Relaxed structures from a DFT study of Fe on Ga's site at the As core of the 30° Shockley partial in GaAs (F-43m)

They can include metastable forms and reference structures, such as a clean host or a free molecule. Learned potentials proposed many of the starting structures, and made any amorphous part.

The defect in the dipole's cell (As288FeGa287, charge -2, net moment 3 μB), relaxed in r2SCAN:
576
Lattice="21.4436 -19.6645 0.9696 20.3312 19.6645 -0.8532 0 0 16.0337" pbc="T T T"
As 12.492 9.404 -0.358
Ga 28.724 10.24 -0.286
As 17.192 6.131 -0.183
As 24.151 6.125 -0.152
Ga 19.511 6.941 -0.151
Ga 26.457 6.944 -0.205
As 19.487 9.393 -0.163
As 26.428 9.393 -0.209
Ga 14.825 10.213 -0.232
Ga 21.803 10.209 -0.157
As 14.855 12.675 -0.205
As 21.911 2.853 -0.071
Ga 17.248 3.678 -0.118
Ga 24.215 3.673 -0.098
As 21.806 12.659 -0.122
Ga 17.187 13.488 -0.131
Ga 24.116 13.483 -0.149
As 24.142 15.926 -0.078
Ga 15.194 0.406 0.043
Ga 22.021 0.4 0.045
As 17.253 15.943 -0.046
Ga 19.588 16.777 -0.019
As 12.955 -0.451 0.105
Ga 26.859 -2.857 0.237
Ga 12.963 -2.905 0.273
As 29.294 -6.937 0.403
As 31.642 -3.584 0.395
Ga 10.727 -6.275 0.464
Ga 31.622 -6.067 0.496
As 10.736 -3.874 0.467
As 8.393 -6.996 0.6
Ga 6.101 -2.873 0.695
Ga 34 -2.807 0.861
As 6.198 -0.449 0.902
Ga 3.97 0.396 0.955
As 41.226 -0.425 1.101
Ga 38.94 0.409 1.161
As 4.25 2.854 1.22
As 34.162 -0.364 1.279
Ga 6.635 3.618 1.363
As 6.647 6.108 1.391
Ga 34.491 3.748 1.505
As 34.529 6.19 1.535
Ga 8.981 6.92 1.568
Ga 11.326 10.253 1.619
As 11.411 2.791 1.701
As 32.191 2.996 1.674
As 13.684 6.127 1.724
Ga 29.909 7.003 1.671
As 29.892 9.44 1.693
As 9.505 -0.545 1.841
Ga 13.712 3.664 1.797
Ga 27.678 3.682 1.85
As 27.622 6.138 1.79
Ga 16.008 6.942 1.805
As 15.999 9.401 1.785
As 22.963 9.392 1.843
Ga 18.323 10.214 1.838
Ga 25.273 10.214 1.804
As 25.269 12.66 1.835
As 18.428 2.857 1.91
As 25.381 2.858 1.91
Ga 20.738 3.671 1.92
As 20.678 6.124 1.862
Ga 22.99 6.94 1.853
As 18.341 12.67 1.875
Ga 20.663 13.491 1.893
As 23.217 -0.419 2.047
As 30.041 -0.406 1.954
Ga 11.719 0.347 2.046
Ga 25.517 0.405 2.009
As 20.717 15.944 1.976
Ga 23.039 16.783 1.959
As 16.27 -0.414 2.106
Ga 18.564 0.407 2.066
As 18.736 -16.79 2.21
Ga 21.054 -15.966 2.181
As 21.041 -3.686 2.189
Ga 16.395 -2.866 2.211
Ga 23.353 -2.87 2.192
As 21.114 -13.507 2.255
Ga 16.503 -12.669 2.312
Ga 23.44 -12.695 2.271
As 16.504 -10.219 2.333
As 23.455 -10.233 2.294
Ga 18.814 -9.406 2.291
Ga 25.78 -9.417 2.339
As 18.789 -6.953 2.272
As 25.768 -6.958 2.309
Ga 14.15 -6.147 2.346
Ga 21.101 -6.139 2.258
As 14.104 -3.697 2.295
As 28.051 -3.677 2.285
Ga 30.372 -2.82 2.321
Ga 28.093 -6.135 2.38
Ga 9.537 -2.921 2.392
Ga 32.17 0.656 2.375
As 30.45 -10.262 2.487
Ga 11.876 -9.43 2.463
As 11.858 -6.991 2.488
As 32.793 -6.932 2.536
Ga 7.235 -6.155 2.616
As 7.239 -3.726 2.67
Fe 7.547 0.391 2.745
Ga 35.135 -6.149 2.757
As 35.191 -3.691 2.843
Ga 37.549 -2.889 2.937
As 2.853 -0.422 2.974
Ga 0.574 0.412 3.034
As 37.79 -0.436 3.147
Ga 35.509 0.367 3.244
As 7.806 2.742 3.357
As 35.619 2.856 3.459
Ga 10.109 3.586 3.607
As 10.173 6.08 3.6
Ga 33.381 6.993 3.559
Ga 31.085 3.85 3.689
As 31.052 6.264 3.678
Ga 12.487 6.937 3.7
As 12.498 9.414 3.651
Ga 28.737 10.237 3.717
As 14.917 2.853 3.844
As 28.841 2.864 3.841
As 17.186 6.124 3.826
Ga 26.464 6.954 3.8
As 19.489 9.394 3.844
As 26.433 9.403 3.797
Ga 14.826 10.225 3.777
As 14.849 12.688 3.807
As 21.915 2.855 3.933
Ga 17.239 3.668 3.894
Ga 24.217 3.673 3.908
As 24.159 6.127 3.854
Ga 19.506 6.939 3.858
Ga 21.806 10.214 3.85
As 21.819 12.668 3.884
Ga 17.181 13.492 3.882
Ga 24.133 13.5 3.854
As 24.19 15.95 3.931
Ga 22.056 0.403 4.041
Ga 28.912 0.383 3.979
As 17.237 15.947 3.974
Ga 19.569 16.777 3.993
As 19.764 -0.417 4.06
As 26.627 -0.42 4.056
Ga 15.041 0.407 4.082
As 22.197 -16.788 4.177
Ga 17.584 -15.966 4.232
Ga 24.539 -15.976 4.193
As 17.574 -3.69 4.211
As 24.53 -3.691 4.22
Ga 19.874 -2.869 4.183
As 12.729 -0.434 4.179
As 17.645 -13.506 4.299
As 24.597 -13.51 4.276
Ga 19.958 -12.688 4.267
Ga 26.932 -12.692 4.342
As 19.97 -10.23 4.293
Ga 15.351 -9.409 4.348
Ga 22.288 -9.415 4.293
As 15.326 -6.962 4.333
As 22.267 -6.958 4.271
Ga 17.629 -6.141 4.277
Ga 24.587 -6.146 4.297
Ga 12.924 -2.879 4.293
Ga 26.847 -2.865 4.253
As 13.051 -10.238 4.433
As 26.953 -10.225 4.357
As 29.299 -6.932 4.41
As 31.659 -3.581 4.4
Ga 29.287 -9.408 4.463
Ga 10.668 -6.123 4.479
Ga 31.629 -6.065 4.501
As 10.621 -3.654 4.476
As 8.382 -6.985 4.598
Ga 6.164 -2.818 4.729
As 6.436 -0.377 4.765
Ga 34.041 -2.844 4.854
Ga 32.256 0.651 4.859
Ga 4.132 0.402 4.95
As 41.16 -0.423 5.127
Ga 38.874 0.413 5.202
As 4.269 2.874 5.218
As 34.378 -0.43 5.274
Ga 6.629 3.705 5.257
As 6.645 6.163 5.395
Ga 34.514 3.753 5.484
As 34.538 6.193 5.541
As 32.229 2.976 5.637
Ga 8.989 6.934 5.559
Ga 11.328 10.26 5.626
As 11.376 2.791 5.707
As 13.674 6.112 5.734
Ga 29.904 7.01 5.708
As 29.891 9.445 5.711
Ga 13.705 3.643 5.816
Ga 27.67 3.687 5.827
As 27.618 6.141 5.798
Ga 16.002 6.934 5.814
As 15.996 9.395 5.791
As 22.961 9.389 5.85
Ga 18.323 10.209 5.845
Ga 25.271 10.206 5.813
As 25.261 12.652 5.847
As 30.242 -0.349 5.948
As 18.435 2.857 5.914
As 25.374 2.857 5.919
Ga 20.744 3.671 5.926
As 20.68 6.124 5.868
Ga 22.992 6.938 5.858
As 18.344 12.665 5.879
Ga 20.665 13.49 5.896
Ga 23.039 16.787 5.945
Ga 18.588 0.406 6.039
Ga 25.481 0.404 6.046
As 20.719 15.944 5.976
As 16.301 -0.421 6.053
As 23.192 -0.422 6.073
As 18.722 -16.788 6.222
Ga 21.044 -15.963 6.189
As 21.039 -3.688 6.202
Ga 16.404 -2.873 6.204
Ga 23.349 -2.873 6.204
Ga 11.601 0.384 6.245
As 21.11 -13.504 6.264
Ga 16.509 -12.667 6.317
Ga 23.435 -12.686 6.275
As 16.507 -10.218 6.344
As 23.455 -10.226 6.301
Ga 18.816 -9.407 6.302
Ga 25.782 -9.409 6.349
As 18.789 -6.954 6.285
As 25.776 -6.948 6.318
Ga 14.159 -6.159 6.34
Ga 21.101 -6.141 6.269
As 14.116 -3.71 6.274
As 28.074 -3.657 6.289
Ga 30.4 -2.782 6.319
Ga 11.878 -9.438 6.437
As 11.864 -7 6.426
Ga 28.105 -6.12 6.386
As 30.453 -10.251 6.495
As 32.79 -6.927 6.548
Ga 7.231 -6.195 6.628
Ga 9.519 -2.992 6.604
As 7.22 -3.762 6.702
Ga 35.13 -6.144 6.777
As 35.176 -3.685 6.879
As 2.867 -0.412 6.915
Ga 7.286 0.418 6.923
Ga 37.529 -2.876 6.958
Ga 0.586 0.418 6.997
As 9.487 -0.601 7.238
As 37.707 -0.417 7.201
Ga 35.413 0.445 7.333
As 7.75 2.844 7.306
As 35.602 2.903 7.481
Ga 10.133 3.587 7.632
As 10.152 6.077 7.608
Ga 33.375 6.994 7.564
Ga 31.086 3.73 7.674
As 31.072 6.181 7.675
Ga 12.481 6.928 7.708
As 12.493 9.406 7.658
Ga 28.726 10.23 7.727
As 28.813 2.887 7.839
As 17.194 6.132 7.833
Ga 26.458 6.941 7.811
As 26.428 9.39 7.806
Ga 14.826 10.214 7.784
As 14.855 12.676 7.812
Ga 28.998 0.442 7.912
As 14.945 2.851 7.85
As 21.912 2.852 7.944
Ga 17.254 3.679 7.898
Ga 24.216 3.672 7.918
As 24.151 6.124 7.864
Ga 19.512 6.942 7.866
As 19.489 9.395 7.853
Ga 21.806 10.211 7.859
As 21.808 12.664 7.894
Ga 17.187 13.488 7.885
Ga 24.12 13.485 7.864
As 24.14 15.935 7.938
As 26.699 -0.408 8.033
As 17.251 15.944 7.971
Ga 19.584 16.778 7.997
As 12.957 -0.457 8.134
As 19.727 -0.417 8.077
Ga 15.202 0.409 8.06
Ga 22.025 0.4 8.06
As 22.199 -16.784 8.179
Ga 17.584 -15.96 8.248
Ga 24.538 -15.962 8.182
As 17.562 -3.687 8.222
As 24.54 -3.684 8.227
Ga 19.864 -2.868 8.192
As 17.644 -13.502 8.31
As 24.594 -13.501 8.28
Ga 19.958 -12.686 8.277
As 19.973 -10.228 8.302
Ga 22.291 -9.413 8.303
As 15.315 -6.962 8.345
As 22.274 -6.956 8.28
Ga 17.621 -6.14 8.286
Ga 24.593 -6.14 8.305
Ga 12.982 -2.916 8.292
Ga 26.86 -2.857 8.254
Ga 26.926 -12.684 8.353
As 13.032 -10.223 8.44
As 26.95 -10.22 8.372
Ga 15.341 -9.412 8.357
As 29.294 -6.932 8.422
As 31.642 -3.582 8.412
Ga 29.285 -9.408 8.472
Ga 10.731 -6.298 8.477
Ga 31.623 -6.064 8.513
As 10.752 -3.891 8.474
As 8.394 -7.005 8.606
Ga 6.109 -2.896 8.733
Ga 33.999 -2.805 8.878
As 6.141 -0.428 8.898
Ga 3.903 0.432 8.988
As 41.218 -0.423 9.118
Ga 38.934 0.411 9.179
As 4.226 2.88 9.23
As 34.16 -0.363 9.295
Ga 6.596 3.676 9.301
As 6.637 6.141 9.402
Ga 34.491 3.748 9.522
As 34.529 6.19 9.552
Ga 8.983 6.924 9.577
Ga 11.326 10.252 9.636
As 11.424 2.805 9.701
As 32.19 2.997 9.692
As 13.686 6.127 9.739
Ga 29.911 6.998 9.687
As 29.894 9.434 9.707
As 9.575 -0.621 9.771
Ga 13.736 3.667 9.815
As 27.623 6.136 9.806
Ga 16.012 6.943 9.822
As 15.999 9.401 9.802
Ga 25.273 10.207 9.82
As 18.433 2.856 9.926
As 25.381 2.857 9.927
Ga 20.742 3.671 9.936
Ga 27.679 3.681 9.866
As 20.679 6.124 9.878
Ga 22.991 6.939 9.869
As 22.963 9.391 9.859
Ga 18.324 10.213 9.855
As 18.34 12.669 9.892
As 25.267 12.655 9.85
Ga 20.662 13.489 9.91
As 30.041 -0.406 9.972
Ga 25.518 0.404 10.025
As 20.711 15.943 9.993
Ga 23.031 16.776 9.974
As 16.281 -0.417 10.117
As 23.219 -0.419 10.064
Ga 11.762 0.387 10.075
Ga 18.574 0.407 10.079
As 18.733 -16.789 10.228
Ga 21.05 -15.962 10.197
As 21.043 -3.687 10.206
Ga 16.407 -2.87 10.226
Ga 23.354 -2.871 10.209
As 21.111 -13.505 10.273
Ga 16.503 -12.67 10.329
Ga 23.435 -12.69 10.287
As 23.453 -10.23 10.313
Ga 18.815 -9.408 10.308
As 18.791 -6.955 10.289
As 25.766 -6.953 10.33
Ga 21.103 -6.14 10.275
As 14.118 -3.707 10.31
As 28.05 -3.676 10.303
Ga 30.372 -2.819 10.339
As 16.505 -10.221 10.35
Ga 25.777 -9.411 10.362
Ga 14.158 -6.158 10.36
Ga 28.093 -6.133 10.399
Ga 9.56 -3.009 10.412
Ga 32.169 0.657 10.393
As 30.448 -10.259 10.505
Ga 11.88 -9.441 10.476
As 11.866 -7.003 10.499
As 32.792 -6.933 10.553
Ga 7.241 -6.197 10.629
As 7.253 -3.758 10.682
Ga 35.133 -6.15 10.774
Ga 7.489 0.403 10.782
As 35.188 -3.691 10.86
Ga 37.545 -2.89 10.954
As 2.826 -0.425 10.996
Ga 0.547 0.416 11.056
As 37.784 -0.436 11.164
Ga 35.505 0.367 11.261
As 7.797 2.82 11.303
As 35.618 2.857 11.478
Ga 10.172 3.575 11.637
As 10.162 6.067 11.615
Ga 33.382 6.992 11.577
Ga 31.084 3.85 11.707
As 31.051 6.264 11.696
Ga 12.488 6.925 11.719
As 12.492 9.404 11.668
Ga 28.741 10.226 11.732
As 17.188 6.125 11.843
Ga 26.465 6.952 11.816
As 26.434 9.4 11.814
Ga 14.823 10.219 11.794
As 14.845 12.682 11.823
As 14.927 2.852 11.862
As 28.841 2.864 11.859
Ga 17.248 3.669 11.911
Ga 24.217 3.673 11.925
As 24.159 6.126 11.871
Ga 19.508 6.939 11.875
As 19.49 9.394 11.861
Ga 21.808 10.213 11.868
As 21.819 12.667 11.902
Ga 17.178 13.488 11.899
Ga 24.136 13.491 11.874
As 24.184 15.944 11.945
Ga 28.911 0.383 11.996
As 21.916 2.854 11.951
As 17.232 15.944 11.991
Ga 19.563 16.774 12.012
As 19.766 -0.418 12.077
As 26.626 -0.42 12.074
Ga 15.06 0.404 12.091
Ga 22.058 0.403 12.058
As 22.189 -16.786 12.196
Ga 24.528 -15.965 12.215
As 17.576 -3.69 12.23
As 24.529 -3.69 12.239
Ga 19.876 -2.87 12.2
As 12.749 -0.438 12.184
Ga 17.582 -15.965 12.251
As 17.643 -13.506 12.317
As 24.59 -13.505 12.296
Ga 19.956 -12.687 12.286
As 19.968 -10.229 12.312
Ga 22.286 -9.415 12.313
As 22.267 -6.958 12.291
Ga 17.631 -6.142 12.294
Ga 24.586 -6.144 12.318
Ga 12.938 -2.887 12.302
Ga 26.847 -2.864 12.272
Ga 26.926 -12.696 12.369
As 26.952 -10.228 12.379
Ga 15.351 -9.411 12.366
As 15.328 -6.964 12.352
As 29.298 -6.934 12.429
As 31.658 -3.582 12.417
As 13.051 -10.239 12.452
Ga 29.286 -9.412 12.483
Ga 10.679 -6.144 12.491
Ga 31.628 -6.067 12.519
As 10.642 -3.678 12.495
As 8.39 -6.998 12.615
Ga 6.177 -2.902 12.738
As 6.412 -0.444 12.84
Ga 34.039 -2.844 12.871
Ga 32.254 0.651 12.877
Ga 4.094 0.4 12.961
As 41.145 -0.426 13.148
Ga 38.863 0.413 13.22
As 4.258 2.862 13.234
As 34.377 -0.43 13.292
Ga 6.616 3.653 13.325
As 6.65 6.124 13.403
Ga 34.512 3.754 13.502
As 34.537 6.194 13.561
Ga 8.99 6.917 13.588
Ga 11.325 10.252 13.645
As 11.387 2.783 13.731
As 32.228 2.977 13.655
Ga 29.904 7.012 13.727
As 29.89 9.446 13.732
Ga 13.714 3.644 13.833
Ga 27.669 3.687 13.845
As 13.675 6.111 13.753
As 27.618 6.142 13.816
Ga 16.003 6.934 13.831
As 15.996 9.394 13.808
Ga 25.271 10.205 13.83
As 18.435 2.857 13.934
As 25.374 2.858 13.937
Ga 20.744 3.671 13.944
As 20.681 6.124 13.885
Ga 22.992 6.938 13.875
As 22.962 9.388 13.867
Ga 18.322 10.208 13.862
As 25.263 12.65 13.866
As 18.342 12.664 13.896
Ga 20.664 13.487 13.914
As 30.241 -0.349 13.965
As 20.718 15.941 13.99
Ga 23.038 16.78 13.97
As 16.304 -0.42 14.071
As 23.19 -0.421 14.092
Ga 18.59 0.406 14.054
Ga 25.48 0.404 14.064
As 18.72 -16.788 14.241
Ga 21.043 -15.962 14.214
As 21.038 -3.687 14.222
Ga 16.402 -2.872 14.221
Ga 23.348 -2.871 14.223
Ga 11.591 0.361 14.231
As 21.108 -13.504 14.284
Ga 16.508 -12.666 14.337
Ga 23.434 -12.688 14.302
As 23.455 -10.227 14.321
Ga 18.815 -9.405 14.321
As 18.787 -6.953 14.304
As 25.776 -6.951 14.336
Ga 21.099 -6.14 14.288
As 14.114 -3.708 14.295
As 28.074 -3.658 14.307
Ga 30.4 -2.783 14.337
As 16.505 -10.217 14.364
Ga 25.783 -9.413 14.372
Ga 14.158 -6.156 14.356
Ga 28.104 -6.122 14.405
As 30.45 -10.265 14.512
Ga 11.878 -9.436 14.456
As 11.864 -6.999 14.451
As 32.788 -6.933 14.564
Ga 7.239 -6.205 14.646
Ga 9.53 -2.978 14.606
As 7.238 -3.779 14.722
Ga 35.128 -6.148 14.794
As 35.174 -3.688 14.896
As 2.865 -0.422 14.933
Ga 37.527 -2.878 14.976
Ga 0.586 0.414 15.009
Ga 7.365 0.381 14.981
As 9.552 -0.618 15.218
As 37.704 -0.419 15.221
As 7.762 2.816 15.346
Ga 35.412 0.444 15.352
As 35.602 2.902 15.498
As 10.153 6.065 15.631
Ga 33.374 6.998 15.584
Ga 10.144 3.571 15.666
Ga 31.086 3.732 15.692
As 31.071 6.183 15.694
Ga 12.479 6.926 15.729
Ga 28.998 0.443 15.929
As 14.94 2.85 15.872
As 28.813 2.887 15.856
As 26.698 -0.408 16.05
As 19.721 -0.415 16.097
As 22.204 -16.789 16.196
Ga 24.548 -15.977 16.229
As 17.556 -3.684 16.242
As 24.54 -3.684 16.244
Ga 19.86 -2.867 16.21
Ga 17.584 -15.961 16.266
As 17.643 -13.502 16.328
As 24.598 -13.513 16.297
Ga 19.957 -12.686 16.297
As 19.972 -10.228 16.32
Ga 22.29 -9.413 16.322
As 22.273 -6.956 16.297
Ga 17.616 -6.137 16.305
Ga 24.593 -6.14 16.322
Ga 26.938 -12.715 16.381
As 26.955 -10.241 16.385
Ga 15.338 -9.407 16.376
As 15.31 -6.957 16.365
As 13.029 -10.218 16.461
Ga 29.285 -9.415 16.49
